Relaxed structures from a DFT study of interstitial Fe inside the layer in free-standing monolayer 1T-SnS2

They can include metastable forms and reference structures, such as a clean host or a free molecule. Learned potentials proposed many of the starting structures, and made any amorphous part.

A slab (FeS72Sn36, charge -1, net moment 3 μB), relaxed in r2SCAN+rVV10:
109
Lattice="21.931 0 0 -10.9655 18.9928 0 0 0 19" pbc="T T F"
S 11.178 16.762 7.823
S 19.881 1.023 8.071
S 5.509 1.064 8.13
S 9.137 1.068 8.147
S 0.031 4.211 8.124
S 3.67 4.234 8.136
S 18.225 4.227 8.128
S -1.824 7.38 8.113
S 1.835 7.372 8.122
S 5.492 7.384 8.138
S 12.783 7.385 8.146
S 16.445 7.371 8.131
S -3.636 10.545 8.111
S 7.309 10.537 8.137
S 10.973 10.529 8.13
S 14.629 10.525 8.116
S 0.002 10.553 8.111
S 3.674 10.556 8.122
S 12.817 13.628 8.087
S -5.455 13.704 8.096
S -1.81 13.708 8.112
S 1.837 13.721 8.114
S 5.509 13.698 8.125
S -7.218 16.91 8.087
S -3.626 16.893 8.118
S 0.014 16.897 8.133
S 3.625 16.928 8.128
S 7.23 17.094 8.071
S 1.841 1.069 8.195
S 12.753 1.069 8.162
S 16.34 1.12 8.192
S 7.324 4.231 8.153
S 10.948 4.234 8.165
S 14.591 4.253 8.161
S 9.138 7.373 8.153
S 9.135 13.703 8.195
Fe 9.44 17.766 8.628
Sn -9.105 15.811 9.462
Sn 3.71 0.002 9.59
Sn 7.326 0 9.602
Sn 10.949 0.006 9.62
Sn 14.56 0.026 9.641
Sn 20.084 3.137 9.558
Sn 1.861 3.194 9.607
Sn 5.495 3.172 9.62
Sn 9.134 3.172 9.631
Sn 12.77 3.182 9.647
Sn 16.398 3.209 9.639
Sn -3.652 6.322 9.586
Sn -0.001 6.322 9.579
Sn 3.662 6.34 9.6
Sn 7.311 6.333 9.623
Sn 10.96 6.336 9.63
Sn 14.61 6.347 9.618
Sn -5.469 9.486 9.587
Sn -1.817 9.49 9.578
Sn 1.832 9.496 9.584
Sn 5.481 9.49 9.6
Sn 9.141 9.486 9.62
Sn 12.803 9.487 9.6
Sn -7.286 12.643 9.561
Sn 7.304 12.623 9.609
Sn 10.993 12.617 9.591
Sn -3.637 12.654 9.57
Sn 0.013 12.66 9.579
Sn 3.664 12.671 9.58
Sn -5.452 15.82 9.562
Sn -1.81 15.825 9.589
Sn 1.839 15.833 9.587
Sn 5.5 15.862 9.558
Sn 18.12 0.093 9.717
Sn 0.175 0.075 9.869
Sn 9.164 15.643 9.869
S -1.821 5.268 11.04
S -0.003 8.431 11.048
S -5.467 11.614 11.043
S -1.816 11.602 11.043
S 1.837 11.618 11.049
S -7.3 14.769 10.996
S -3.651 14.759 11.044
S 3.668 14.774 11.04
S 3.667 2.104 11.082
S 7.317 2.104 11.086
S 10.934 2.11 11.104
S 14.582 2.137 11.124
S 0.023 2.177 11.134
S 18.217 2.185 11.119
S 1.835 5.291 11.067
S 5.48 5.292 11.084
S 9.13 5.283 11.097
S 12.781 5.308 11.103
S 16.438 5.315 11.087
S -3.633 8.432 11.052
S 3.663 8.439 11.066
S 7.297 8.439 11.084
S 10.978 8.443 11.086
S 14.621 8.45 11.074
S 5.475 11.596 11.068
S 9.153 11.603 11.083
S 12.819 11.592 11.058
S 7.267 14.723 11.135
S 11.083 14.723 11.106
S 0.021 14.761 11.054
S -9.034 17.865 11.105
S -5.456 17.927 11.059
S -1.832 17.938 11.076
S 1.791 17.932 11.089
S 5.392 17.957 11.12
S 8.996 18.022 11.177

A slab (FeS72Sn36, charge -1, net moment 1 μB), relaxed in r2SCAN+rVV10:
109
Lattice="21.931 0 0 -10.9655 18.9928 0 0 0 19" pbc="T T F"
S 11.162 16.774 7.828
S 7.229 17.079 8.046
S 19.895 1.032 8.051
S 5.508 1.069 8.126
S 9.127 1.071 8.134
S 12.751 1.076 8.139
S 0.024 4.198 8.112
S 3.669 4.233 8.129
S 7.318 4.225 8.145
S 14.584 4.248 8.14
S 18.231 4.225 8.108
S -1.831 7.382 8.095
S 1.839 7.374 8.107
S 5.484 7.384 8.125
S 9.138 7.376 8.141
S 12.775 7.387 8.132
S 16.445 7.374 8.113
S -3.64 10.539 8.094
S 3.67 10.547 8.101
S 7.307 10.533 8.12
S 10.968 10.523 8.118
S 14.627 10.525 8.104
S 0 10.551 8.092
S 12.818 13.631 8.075
S -5.464 13.708 8.083
S -1.809 13.711 8.092
S 1.828 13.723 8.088
S 5.515 13.708 8.101
S -7.222 16.908 8.079
S -3.63 16.893 8.107
S 0.007 16.893 8.11
S 3.628 16.923 8.101
S 1.831 1.071 8.19
S 16.338 1.121 8.163
S 10.943 4.234 8.152
S 9.127 13.71 8.182
Fe 9.441 17.764 8.666
Sn 20.081 3.132 9.536
Sn -7.29 12.644 9.549
Sn -9.11 15.813 9.456
Sn 5.5 15.865 9.526
Sn 3.707 0.001 9.589
Sn 7.321 -0.001 9.593
Sn 10.945 0.005 9.6
Sn 14.557 0.026 9.61
Sn 1.858 3.195 9.599
Sn 5.491 3.172 9.615
Sn 9.129 3.172 9.621
Sn 12.766 3.182 9.627
Sn 16.395 3.209 9.614
Sn -0.007 6.323 9.564
Sn 3.658 6.34 9.589
Sn 7.307 6.334 9.613
Sn 10.956 6.337 9.618
Sn 14.607 6.348 9.601
Sn 18.275 6.324 9.567
Sn -5.473 9.488 9.572
Sn -1.822 9.491 9.56
Sn 1.827 9.497 9.565
Sn 5.477 9.49 9.583
Sn 9.137 9.487 9.607
Sn 12.8 9.488 9.588
Sn 7.301 12.622 9.587
Sn 10.992 12.618 9.58
Sn -3.642 12.655 9.554
Sn 0.008 12.66 9.557
Sn 3.659 12.673 9.554
Sn -5.457 15.82 9.552
Sn -1.815 15.824 9.572
Sn 1.834 15.833 9.56
Sn 18.121 0.09 9.683
Sn 0.18 0.074 9.869
Sn 9.164 15.634 9.867
S -1.834 5.26 11.021
S -3.638 8.433 11.035
S -0.008 8.439 11.031
S 3.654 8.445 11.049
S -5.475 11.611 11.03
S -1.814 11.601 11.025
S 1.828 11.618 11.027
S 5.474 11.598 11.046
S 12.821 11.588 11.047
S -7.305 14.769 10.985
S -3.653 14.764 11.03
S 0.018 14.763 11.031
S 3.667 14.786 11.011
S 3.662 2.113 11.078
S 7.314 2.104 11.078
S 10.936 2.114 11.087
S 14.579 2.134 11.097
S 0.006 2.183 11.121
S 18.218 2.188 11.091
S 1.832 5.29 11.056
S 5.469 5.291 11.076
S 9.131 5.282 11.087
S 12.775 5.302 11.086
S 16.438 5.309 11.066
S 7.292 8.449 11.071
S 10.973 8.445 11.073
S 14.619 8.454 11.06
S 9.139 11.601 11.068
S 7.248 14.73 11.112
S 11.078 14.723 11.107
S -9.04 17.864 11.111
S -5.451 17.922 11.053
S -1.836 17.933 11.061
S 1.795 17.93 11.062
S 5.385 17.947 11.086
S 8.984 18.025 11.172

A slab (FeS72Sn36, charge -2), relaxed in r2SCAN+rVV10:
109
Lattice="21.931 0 0 -10.9655 18.9928 0 0 0 19" pbc="T T F"
S -1.827 7.383 7.741
S -3.657 10.55 7.736
S 0.003 10.55 7.737
S -5.484 13.718 7.741
S -1.827 13.72 7.737
S 1.83 13.718 7.741
S 20.104 1.006 7.786
S 5.481 1.066 7.813
S 9.139 1.062 7.785
S 12.796 1.066 7.812
S 0.043 4.205 7.794
S 3.664 4.213 7.813
S 7.312 4.221 7.804
S 10.965 4.221 7.803
S 14.614 4.213 7.812
S 18.234 4.204 7.793
S 1.834 7.383 7.762
S 5.489 7.383 7.784
S 9.139 7.384 7.803
S 12.788 7.383 7.784
S 16.443 7.383 7.761
S 3.661 10.548 7.762
S 7.321 10.548 7.812
S 10.956 10.549 7.812
S 14.616 10.547 7.761
S 5.517 13.689 7.794
S 12.759 13.688 7.793
S -7.302 16.927 7.794
S -3.654 16.889 7.762
S 0.001 16.889 7.762
S 3.648 16.926 7.793
S 7.354 16.908 7.785
S 10.924 16.909 7.788
S 1.782 1.028 7.977
S 16.495 1.028 7.974
S 9.139 13.771 7.974
Fe 9.141 17.937 8.865
Sn 7.312 -0.001 9.246
Sn 20.104 3.065 9.205
Sn -0.007 6.305 9.219
Sn 3.655 6.333 9.245
Sn 14.622 6.333 9.245
Sn 18.285 6.305 9.218
Sn -5.484 9.495 9.213
Sn -1.827 9.489 9.197
Sn 1.83 9.495 9.214
Sn 5.481 9.495 9.245
Sn 12.796 9.495 9.245
Sn -3.661 12.666 9.197
Sn 0.007 12.665 9.197
Sn 3.673 12.682 9.219
Sn 14.603 12.681 9.217
Sn -5.508 15.833 9.218
Sn -1.827 15.829 9.214
Sn 1.854 15.832 9.219
Sn 5.571 15.878 9.205
Sn 12.708 15.877 9.207
Sn -0.001 18.991 9.246
Sn 3.67 0.006 9.322
Sn 14.606 0.005 9.32
Sn 1.841 3.175 9.321
Sn 5.486 3.167 9.286
Sn 9.139 3.165 9.266
Sn 12.791 3.167 9.285
Sn 16.437 3.175 9.321
Sn 7.311 6.331 9.266
Sn 10.966 6.331 9.265
Sn 9.139 9.493 9.284
Sn 7.308 12.645 9.319
Sn 10.969 12.646 9.321
Sn 18.143 0.077 9.747
Sn 9.138 15.671 9.748
Sn 0.133 0.077 9.757
S 7.331 2.108 10.732
S 10.947 2.108 10.731
S -1.827 5.255 10.67
S 1.844 5.321 10.728
S 5.492 5.294 10.731
S 9.139 5.276 10.732
S 12.786 5.293 10.731
S 16.433 5.322 10.728
S -3.649 8.442 10.67
S -0.005 8.442 10.671
S 3.65 8.444 10.701
S 7.3 8.426 10.731
S 10.978 8.426 10.731
S 14.627 8.444 10.701
S -5.479 11.611 10.67
S -1.827 11.606 10.657
S 1.824 11.61 10.671
S 5.452 11.569 10.728
S 12.826 11.569 10.728
S -7.328 14.782 10.671
S -3.657 14.766 10.671
S 0.002 14.766 10.671
S 3.673 14.782 10.67
S -5.434 17.929 10.729
S -1.827 17.931 10.701
S 1.781 17.929 10.729
S 3.707 2.14 10.789
S 14.571 2.139 10.787
S 9.138 11.548 10.787
S 0.042 2.269 10.911
S 18.234 2.266 10.91
S 7.195 14.657 10.909
S 11.079 14.656 10.91
S -8.98 17.896 10.912
S 5.327 17.895 10.909
S 9.139 17.936 11.264

A slab (FeS72Sn36, charge -2, net moment 2 μB), relaxed in r2SCAN+rVV10:
109
Lattice="21.931 0 0 -10.9655 18.9928 0 0 0 19" pbc="T T F"
S 11.173 16.77 7.813
S 19.912 1.02 8.065
S 5.517 1.058 8.126
S 9.139 1.069 8.139
S 0.046 4.215 8.12
S 3.666 4.241 8.133
S 7.335 4.233 8.144
S 18.219 4.237 8.118
S 14.604 4.253 8.149
S -1.823 7.384 8.106
S 1.842 7.366 8.115
S 5.491 7.389 8.13
S 9.145 7.368 8.142
S 12.787 7.388 8.135
S 16.453 7.366 8.121
S -3.622 10.548 8.1
S 7.304 10.544 8.131
S 10.985 10.532 8.122
S 14.625 10.531 8.107
S -0.003 10.561 8.104
S 3.685 10.559 8.115
S 12.825 13.621 8.079
S -5.453 13.707 8.089
S -1.802 13.701 8.103
S 1.837 13.724 8.108
S 5.516 13.69 8.12
S -7.204 16.913 8.081
S -3.629 16.899 8.112
S 0.025 16.898 8.126
S 3.616 16.934 8.121
S 7.25 17.072 8.065
S 1.842 1.076 8.195
S 12.762 1.063 8.152
S 16.35 1.118 8.181
S 10.944 4.24 8.153
S 9.132 13.708 8.194
Fe 9.46 17.759 8.655
Sn -9.103 15.814 9.456
Sn 3.713 0.003 9.591
Sn 7.33 0.001 9.597
Sn 10.954 0.006 9.613
Sn 14.567 0.026 9.632
Sn 20.087 3.139 9.552
Sn 1.865 3.198 9.608
Sn 5.498 3.174 9.616
Sn 9.137 3.173 9.622
Sn 12.774 3.184 9.636
Sn 16.405 3.207 9.629
Sn -3.649 6.326 9.579
Sn 0.001 6.325 9.575
Sn 3.665 6.343 9.595
Sn 7.314 6.336 9.615
Sn 10.964 6.338 9.62
Sn 14.616 6.348 9.608
Sn -5.465 9.49 9.579
Sn -1.814 9.492 9.572
Sn 1.835 9.499 9.579
Sn 5.484 9.493 9.594
Sn 9.144 9.489 9.613
Sn 12.808 9.49 9.591
Sn -7.282 12.646 9.556
Sn 7.306 12.625 9.608
Sn 10.998 12.621 9.588
Sn -3.633 12.656 9.564
Sn 0.016 12.662 9.574
Sn 3.666 12.674 9.576
Sn -5.449 15.821 9.558
Sn -1.808 15.825 9.585
Sn 1.841 15.835 9.584
Sn 5.503 15.865 9.553
Sn 18.136 0.086 9.702
Sn 0.185 0.081 9.874
Sn 9.166 15.638 9.874
S -1.825 5.28 11.038
S -3.623 8.431 11.047
S -0.01 8.433 11.046
S -5.467 11.623 11.039
S -1.811 11.603 11.039
S 1.835 11.629 11.047
S -7.286 14.764 10.994
S -3.657 14.759 11.042
S 3.657 14.776 11.041
S 3.664 2.108 11.084
S 7.33 2.101 11.082
S 10.931 2.111 11.097
S 14.591 2.135 11.113
S 0.034 2.181 11.138
S 18.211 2.179 11.112
S 1.841 5.295 11.066
S 5.48 5.303 11.08
S 9.138 5.284 11.089
S 12.782 5.317 11.094
S 16.442 5.314 11.079
S 3.673 8.438 11.063
S 7.292 8.441 11.079
S 10.99 8.441 11.078
S 14.617 8.45 11.068
S 5.479 11.595 11.066
S 9.151 11.611 11.082
S 12.827 11.59 11.054
S 7.273 14.717 11.139
S 11.081 14.72 11.112
S 0.031 14.758 11.051
S -9.028 17.873 11.113
S -5.446 17.927 11.057
S -1.831 17.948 11.073
S 1.797 17.935 11.084
S 5.396 17.97 11.114
S 9.002 18.02 11.187

A slab (FeS72Sn36, charge -2), relaxed in HSE06:
109
Lattice="21.9573 0 0 -10.9787 19.0156 0 0 0 19" pbc="T T F"
S -1.83 7.393 7.732
S -3.662 10.563 7.73
S 0.002 10.563 7.73
S -5.491 13.735 7.733
S -1.83 13.736 7.731
S 1.832 13.735 7.732
S 20.129 1.013 7.754
S 5.494 1.071 7.808
S 9.149 1.066 7.782
S 12.805 1.071 7.809
S 0.046 4.214 7.778
S 3.674 4.222 7.807
S 7.323 4.228 7.805
S 10.976 4.227 7.805
S 14.624 4.222 7.808
S 18.252 4.213 7.779
S 1.837 7.393 7.754
S 5.498 7.39 7.78
S 9.149 7.391 7.805
S 12.801 7.39 7.782
S 16.461 7.393 7.755
S 3.665 10.559 7.754
S 7.33 10.553 7.807
S 10.969 10.553 7.808
S 14.633 10.559 7.755
S 5.523 13.7 7.779
S 12.775 13.7 7.779
S -7.306 16.949 7.78
S -3.657 16.91 7.755
S -0.002 16.91 7.756
S 3.647 16.949 7.779
S 7.358 16.926 7.753
S 10.941 16.926 7.754
S 1.801 1.039 7.964
S 16.496 1.04 7.962
S 9.149 13.765 7.961
Fe 9.151 17.96 8.886
Sn 7.322 -0.001 9.225
Sn 10.977 -0.001 9.226
Sn 20.128 3.046 9.157
Sn -0.008 6.308 9.191
Sn 3.66 6.341 9.223
Sn 14.639 6.341 9.225
Sn 18.306 6.308 9.192
Sn -1.83 9.499 9.175
Sn 1.832 9.507 9.189
Sn 5.487 9.506 9.223
Sn 12.811 9.506 9.225
Sn 16.466 9.507 9.191
Sn -3.667 12.681 9.176
Sn 0.008 12.681 9.175
Sn 3.682 12.7 9.191
Sn 14.616 12.7 9.192
Sn -1.829 15.849 9.191
Sn -5.52 15.854 9.192
Sn 1.861 15.854 9.193
Sn 5.596 15.908 9.157
Sn 12.702 15.908 9.158
Sn 3.673 0.009 9.292
Sn 14.625 0.008 9.293
Sn 1.844 3.176 9.292
Sn 5.493 3.171 9.268
Sn 9.149 3.169 9.253
Sn 12.805 3.171 9.269
Sn 16.454 3.176 9.293
Sn 7.319 6.339 9.252
Sn 10.979 6.338 9.253
Sn 9.149 9.504 9.268
Sn 7.32 12.661 9.292
Sn 10.979 12.661 9.292
Sn 0.128 0.074 9.743
Sn 18.17 0.075 9.734
Sn 9.149 15.697 9.73
S -1.83 5.249 10.616
S -3.654 8.451 10.63
S -0.005 8.45 10.629
S -5.487 11.626 10.63
S -1.83 11.62 10.619
S 1.828 11.626 10.629
S -7.348 14.806 10.617
S -3.663 14.785 10.63
S 0.004 14.785 10.63
S 3.689 14.807 10.616
S 7.339 2.111 10.699
S 10.959 2.111 10.7
S 1.847 5.329 10.686
S 5.497 5.3 10.698
S 9.149 5.282 10.704
S 12.801 5.3 10.7
S 16.451 5.329 10.688
S 7.307 8.436 10.699
S 10.991 8.436 10.699
S 3.653 8.455 10.663
S 14.646 8.455 10.665
S 5.457 11.582 10.687
S 12.841 11.582 10.688
S -5.44 17.951 10.688
S -1.83 17.951 10.665
S 1.781 17.951 10.688
S 3.715 2.145 10.751
S 14.584 2.145 10.751
S 9.149 11.557 10.75
S 0.046 2.284 10.864
S 18.252 2.282 10.863
S 7.196 14.665 10.862
S 11.102 14.665 10.862
S -8.978 17.914 10.864
S 5.32 17.914 10.863
S 9.152 17.965 11.27

A slab (FeS72Sn36, net moment 4 μB), relaxed in r2SCAN+rVV10:
109
Lattice="21.931 0 0 -10.9655 18.9928 0 0 0 19" pbc="T T F"
S 3.637 4.235 7.229
S -0.065 4.256 7.234
S 11.015 4.25 7.222
S -5.487 13.645 7.232
S -3.655 16.862 7.228
S 5.443 1.035 7.273
S 20.118 1.049 7.325
S 1.879 1.05 7.35
S 9.126 1.074 7.259
S 12.796 1.054 7.279
S 16.456 1.051 7.305
S 7.32 4.203 7.26
S 14.632 4.221 7.281
S 18.265 4.219 7.291
S -1.84 7.396 7.273
S 1.819 7.398 7.262
S 5.483 7.391 7.266
S 9.138 7.391 7.279
S 12.798 7.397 7.281
S 16.446 7.385 7.283
S -3.653 10.536 7.273
S 14.613 10.543 7.29
S 0 10.553 7.278
S 3.658 10.558 7.286
S 7.313 10.561 7.297
S 10.965 10.561 7.305
S -1.823 13.706 7.261
S 1.834 13.718 7.285
S 5.489 13.722 7.306
S 9.143 13.73 7.317
S 12.793 13.734 7.324
S 0.003 16.883 7.265
S 3.664 16.882 7.297
S 7.323 16.882 7.317
S 10.987 16.896 7.324
S -7.29 16.932 7.351
Sn 5.433 3.137 8.641
Sn 1.736 3.178 8.638
Sn 9.215 3.212 8.631
Sn -5.519 15.741 8.636
Sn -3.707 18.967 8.638
Sn 12.814 3.166 8.733
Sn -0.016 6.341 8.727
Sn 3.645 6.329 8.715
Sn 7.302 6.333 8.728
Sn 14.624 6.334 8.749
Sn 10.975 6.351 8.733
Sn -1.83 9.496 8.745
Sn 1.827 9.499 8.74
Sn 5.483 9.5 8.749
Sn -3.655 12.644 8.726
Sn 0 12.662 8.74
Sn -1.836 15.822 8.714
Sn 1.83 15.828 8.748
Fe -7.337 18.979 8.671
Sn -0.004 18.987 8.728
Sn 0.075 0.005 8.808
Sn 18.301 -0.001 8.779
Sn 16.452 3.162 8.763
Sn 20.087 3.156 8.759
Sn 18.272 6.33 8.751
Sn 9.138 9.508 8.758
Sn 12.791 9.502 8.763
Sn 16.445 9.494 8.75
Sn 3.66 12.666 8.76
Sn 7.32 12.674 8.775
Sn 10.977 12.685 8.779
Sn 14.603 12.653 8.758
Sn 5.497 15.831 8.775
Sn 9.169 15.846 8.791
Sn -9.097 15.891 8.808
Sn 3.664 18.989 8.758
S 3.679 2.083 10.182
S 7.25 2.075 10.226
S 10.934 2.128 10.173
S 14.604 2.112 10.222
S 18.264 2.12 10.241
S -0.008 2.157 10.23
S 5.481 5.235 10.154
S 9.137 5.242 10.173
S -1.831 5.286 10.209
S 1.822 5.252 10.16
S 12.782 5.27 10.2
S 16.44 5.279 10.221
S -3.658 8.441 10.215
S 0.001 8.439 10.207
S 3.653 8.425 10.201
S 7.308 8.424 10.211
S 10.957 8.428 10.222
S 14.619 8.434 10.221
S -5.477 11.6 10.208
S -1.831 11.612 10.206
S 1.823 11.606 10.213
S 5.481 11.6 10.226
S 9.14 11.602 10.236
S 12.795 11.592 10.241
S -7.274 14.742 10.229
S -3.681 14.781 10.158
S -0.017 14.781 10.2
S 3.648 14.776 10.226
S 7.314 14.775 10.245
S 1.81 17.946 10.211
S 5.479 17.943 10.236
S -9.069 17.979 10.229
S -5.497 17.974 10.182
S -1.867 17.958 10.152
S 10.983 14.775 10.252
S 9.149 17.953 10.252
Sn 5.394 1.003 11.778

A slab (FeS72Sn36, net moment 4 μB), relaxed in HSE06:
109
Lattice="21.9573 0 0 -10.9787 19.0156 0 0 0 19" pbc="T T F"
S 3.642 4.228 7.241
S -0.071 4.266 7.227
S 11.039 4.26 7.22
S -5.491 13.649 7.228
S -3.671 16.889 7.246
S 1.847 1.081 7.314
S 5.482 1.054 7.273
S 9.136 1.079 7.278
S 12.809 1.057 7.283
S 16.469 1.055 7.301
S 20.133 1.051 7.31
S 7.335 4.206 7.274
S 14.651 4.227 7.286
S 18.284 4.225 7.291
S -1.845 7.406 7.277
S 1.822 7.403 7.264
S 5.49 7.396 7.264
S 9.152 7.396 7.28
S 12.817 7.404 7.285
S 16.466 7.393 7.289
S -3.658 10.545 7.278
S 14.631 10.55 7.291
S -0.004 10.564 7.281
S 3.659 10.567 7.282
S 7.319 10.568 7.289
S 10.978 10.565 7.3
S -1.828 13.726 7.268
S 1.83 13.734 7.284
S 5.489 13.735 7.295
S 9.148 13.739 7.299
S 12.806 13.737 7.312
S -7.293 16.902 7.323
S -0.001 16.904 7.268
S 3.661 16.902 7.291
S 7.323 16.899 7.299
S 10.99 16.909 7.294
Sn 5.447 3.13 8.649
Sn 1.73 3.176 8.605
Sn 9.243 3.224 8.611
Sn -5.536 15.751 8.607
Sn 12.835 3.169 8.724
Sn 16.473 3.164 8.748
Sn 20.11 3.156 8.737
Sn -0.016 6.346 8.712
Sn 3.652 6.332 8.701
Sn 7.313 6.341 8.715
Sn 14.644 6.341 8.741
Sn 18.295 6.336 8.74
Sn 10.992 6.361 8.723
Sn -1.834 9.505 8.734
Sn 1.828 9.508 8.725
Sn 5.489 9.509 8.728
Sn 9.148 9.519 8.738
Sn 12.807 9.513 8.748
Sn 16.465 9.504 8.741
Sn -3.662 12.658 8.714
Sn -0.002 12.678 8.726
Sn 3.662 12.68 8.739
Sn 7.326 12.687 8.746
Sn 10.986 12.697 8.75
Sn 14.617 12.665 8.739
Sn -1.842 15.845 8.706
Sn 1.829 15.846 8.731
Sn 5.501 15.848 8.747
Fe -7.342 19.002 8.674
Sn -3.719 18.999 8.654
Sn -0.003 19.01 8.72
Sn 3.669 19.01 8.74
Sn 7.342 19.011 8.75
Sn 0.077 0 8.763
Sn -9.112 15.907 8.766
Sn 9.177 15.863 8.752
S 10.949 2.137 10.146
S 1.823 5.243 10.121
S 9.154 5.246 10.144
S 5.494 5.25 10.126
S -3.7 14.803 10.124
S -1.859 17.98 10.132
S 3.698 2.127 10.192
S 7.257 2.078 10.226
S 14.626 2.111 10.194
S 18.287 2.117 10.205
S -0.002 2.154 10.184
S -1.833 5.286 10.178
S 12.8 5.277 10.175
S 16.462 5.282 10.195
S -3.661 8.449 10.189
S 0.002 8.446 10.177
S 3.658 8.434 10.168
S 7.317 8.438 10.177
S 10.97 8.44 10.193
S 14.635 8.444 10.195
S -5.487 11.613 10.179
S -1.834 11.625 10.178
S 1.826 11.619 10.18
S 5.487 11.614 10.187
S 9.148 11.616 10.195
S 12.806 11.605 10.206
S -7.284 14.76 10.187
S -0.017 14.798 10.171
S 3.652 14.792 10.188
S 7.323 14.792 10.197
S 10.99 14.789 10.198
S -9.118 17.975 10.189
S -5.464 17.989 10.198
S 1.817 17.965 10.181
S 5.486 17.961 10.196
S 9.157 17.97 10.197
Sn 5.394 1.005 11.78

A slab (FeS72Sn36, charge +1, net moment 3 μB), relaxed in HSE06:
109
Lattice="21.9573 0 0 -10.9787 19.0156 0 0 0 19" pbc="T T F"
S 11.273 16.731 7.838
S 19.991 1.1 8.119
S 7.219 16.999 8.119
S 1.829 1.079 8.218
S 5.512 1.074 8.205
S 9.149 1.065 8.239
S 12.777 1.071 8.25
S 16.377 1.109 8.231
S -0.016 4.215 8.241
S 3.671 4.24 8.213
S 7.323 4.232 8.232
S 10.971 4.23 8.248
S 14.61 4.246 8.25
S 18.284 4.227 8.248
S -1.833 7.39 8.244
S 1.827 7.393 8.233
S 5.49 7.394 8.226
S 9.146 7.388 8.231
S 12.802 7.391 8.239
S 16.465 7.385 8.245
S 7.312 10.546 8.211
S 10.975 10.536 8.202
S 14.653 10.532 8.223
S -3.652 10.554 8.237
S 0.002 10.563 8.239
S 3.66 10.568 8.232
S 12.845 13.65 8.166
S -5.464 13.719 8.21
S -1.817 13.733 8.237
S 1.832 13.739 8.243
S 9.128 13.721 8.212
S 5.49 13.753 8.238
S -7.228 16.914 8.168
S -3.624 16.907 8.223
S 0.007 16.911 8.245
S 3.652 16.915 8.246
Fe 9.429 17.804 8.312
Sn -9.087 15.81 9.529
Sn 3.716 -0.001 9.632
Sn 11.008 12.63 9.627
Sn 7.333 0.001 9.68
Sn 10.96 0.006 9.704
Sn 14.579 0.02 9.702
Sn 18.163 0.079 9.666
Sn -1.852 3.212 9.7
Sn 1.862 3.208 9.66
Sn 5.501 3.178 9.675
Sn 9.143 3.176 9.698
Sn 12.784 3.184 9.712
Sn 16.421 3.21 9.702
Sn 3.665 6.35 9.678
Sn 7.318 6.339 9.686
Sn 10.97 6.341 9.697
Sn -3.668 6.352 9.698
Sn -0.002 6.352 9.688
Sn 14.623 6.352 9.704
Sn -5.484 9.501 9.689
Sn -1.828 9.51 9.693
Sn 1.827 9.51 9.686
Sn 5.483 9.498 9.677
Sn 9.148 9.494 9.674
Sn 12.814 9.496 9.678
Sn 7.302 12.63 9.656
Sn -7.294 12.651 9.652
Sn -3.648 12.671 9.678
Sn -0.001 12.675 9.692
Sn 3.647 12.672 9.686
Sn -5.453 15.838 9.652
Sn -1.821 15.845 9.689
Sn 1.814 15.848 9.697
Sn 5.441 15.844 9.698
Sn 0.149 0.084 9.791
Sn 9.15 15.677 9.778
S 9.107 17.984 11.025
S -0.015 2.138 11.143
S 3.654 2.098 11.105
S 7.308 2.112 11.135
S 18.282 2.132 11.136
S 1.831 5.281 11.131
S 5.481 5.282 11.131
S 9.137 5.289 11.146
S -3.658 8.454 11.149
S 0.003 8.451 11.143
S 3.658 8.453 11.134
S 7.315 8.46 11.13
S 10.974 8.462 11.134
S 14.636 8.459 11.147
S -5.487 11.623 11.13
S -1.828 11.62 11.142
S 1.832 11.619 11.142
S 5.492 11.621 11.128
S 9.159 11.634 11.102
S 12.811 11.619 11.112
S -7.331 14.797 11.066
S -3.66 14.787 11.13
S 0 14.788 11.148
S 7.292 14.791 11.137
S 11.045 14.789 11.073
S -9.111 17.9 11.078
S -5.486 17.957 11.114
S -1.836 17.957 11.147
S 5.465 17.963 11.134
S 10.963 2.118 11.158
S 14.619 2.124 11.162
S -1.83 5.289 11.153
S 12.796 5.294 11.157
S 16.46 5.296 11.157
S 3.655 14.787 11.151
S 1.814 17.959 11.156
